Relaxed structures: I-42m Ag2ZnSnS4(110) on Pmn21 Cu2CdSiS4(010)

2 cells of Ag2ZnSnS4(110) on 2 of Cu2CdSiS4(010), with [1-10] along [100]; the film is strained by +2.4% and −1.7% in the plane and −0.9% along its normal. The learned potential PET-MAD placed the film on the substrate, for up to three pairs of terminations. DFT then relaxed up to 6 Å on each side of the interface, with the rest of the substrate held and the rest of the film rigid, and the same atoms of each slab alone.

The strained slab of I-42m Ag2ZnSnS4(110) alone (24 Ag, 48 S, 12 Sn and 12 Zn atoms), relaxed in r2SCAN+rVV10:
96
Lattice="0 7.5793 0 -12.447 0 0 0 0 38.4" pbc="T T F"
S -5.46 2.143 7.528
S -11.683 5.933 7.528
Ag -3.681 3.351 8.407
Ag -9.904 7.141 8.407
S -1.992 0.506 9.367
S -8.216 4.296 9.367
Sn -6.677 2.417 9.496
Sn -0.453 6.207 9.496
S -8.124 0.422 9.686
S -1.901 4.212 9.685
Zn -0.817 2.258 10.121
Zn -7.04 6.048 10.121
Ag -3.527 0.596 11.371
Ag -9.751 4.385 11.371
Ag -9.909 0.361 11.549
Ag -3.686 4.151 11.549
S -5.405 2.315 11.597
S -11.514 2.384 11.553
S -11.629 6.105 11.597
S -5.291 6.173 11.553
S -1.993 0.42 13.467
S -8.213 0.525 13.467
Zn -6.784 2.366 13.473
Sn -0.562 2.367 13.472
S -8.216 4.21 13.467
S -1.99 4.315 13.467
Sn -6.786 6.157 13.472
Zn -0.56 6.156 13.473
S -5.367 2.358 15.334
S -11.59 6.147 15.334
Ag -9.893 0.462 15.376
Ag -3.669 0.461 15.379
S -11.591 2.357 15.432
Ag -9.893 4.25 15.379
Ag -3.669 4.252 15.376
S -5.367 6.147 15.432
S -8.216 0.42 17.288
S -1.99 0.525 17.288
Sn -6.786 2.367 17.293
Zn -0.56 2.366 17.294
S -1.993 4.21 17.288
S -8.213 4.315 17.288
Zn -6.784 6.156 17.294
Sn -0.562 6.157 17.293
Ag -9.893 0.461 19.2
Ag -3.669 0.462 19.197
S -11.59 2.358 19.155
Ag -9.893 4.252 19.197
Ag -3.669 4.25 19.2
S -5.367 6.147 19.155
S -5.367 2.357 19.253
S -11.591 6.147 19.253
S -1.993 0.42 21.109
S -8.213 0.525 21.109
Zn -6.784 2.366 21.115
Sn -0.562 2.367 21.114
S -8.216 4.21 21.109
S -1.99 4.315 21.109
Sn -6.786 6.157 21.114
Zn -0.56 6.156 21.115
Ag -9.893 0.462 23.017
Ag -3.669 0.461 23.021
S -5.367 2.358 22.976
Ag -9.893 4.25 23.021
Ag -3.669 4.252 23.017
S -11.59 6.147 22.976
S -11.591 2.357 23.074
S -5.367 6.147 23.074
S -8.216 0.42 24.93
S -1.99 0.525 24.93
Sn -6.786 2.367 24.935
Zn -0.56 2.366 24.936
S -1.993 4.21 24.93
S -8.213 4.315 24.93
Zn -6.784 6.156 24.936
Sn -0.562 6.157 24.935
Ag -3.681 0.376 26.846
S -11.624 2.324 26.807
Ag -9.904 4.165 26.846
S -5.401 6.113 26.807
S -5.292 2.39 26.852
S -11.516 6.18 26.852
Ag -9.75 0.593 27.025
Ag -3.527 4.382 27.025
Zn -7.041 2.266 28.284
Zn -0.817 6.056 28.284
S -1.897 0.434 28.707
S -8.121 4.224 28.707
Sn -0.45 2.429 28.907
Sn -6.673 6.219 28.907
S -8.216 0.512 29.034
S -1.992 4.302 29.034
Ag -9.901 3.359 29.984
Ag -3.678 7.148 29.984
S -11.678 2.153 30.872
S -5.454 5.942 30.872
